Relaxed surfaces of WBa4O7 (P21)

Miller indices refer to the conventional cell with roughly a = 6.2 Å, b = 6.2 Å, c = 11.5 Å, beta = 106.2°. A slab's termination, or an adsorbate's site, needn't be the most stable one. Unless it was free, the lattice is the bulk crystal's, which may come from another functional.

A (001) slab with H added as an adsorbate (Ba8HO14W2, net moment 0.8 μB), relaxed in r2SCAN with the first 14 atoms held:
25
Lattice="0 6.1992 0 -6.3169 0 0 0 0 25.0519" pbc="T T F"
O -5.645 3.507 6.684
Ba -1.659 2.91 7.026
Ba -5.246 5.915 7.044
O -1.454 0.174 7.179
O -3.538 0.901 8.779
O -2.733 4.495 8.785
W -1.861 6.196 9.044
Ba -4.927 3.065 9.058
O -0.911 1.694 9.338
O -0.173 5.252 9.355
O -2.263 6.086 10.939
Ba -4.922 0.213 11.296
Ba -1.779 3.313 11.256
O -4.438 2.987 11.613
O -5.881 4.78 13.145
O -0.208 2.085 13.177
Ba -1.746 0.012 13.406
W -4.888 3.106 13.502
O -3.263 4.155 13.838
O -3.882 1.485 13.854
O -5.401 3.304 15.328
Ba -1.602 2.925 15.492
Ba -4.909 5.912 15.503
O -1.174 0.237 15.974
H -1.515 0.009 16.853
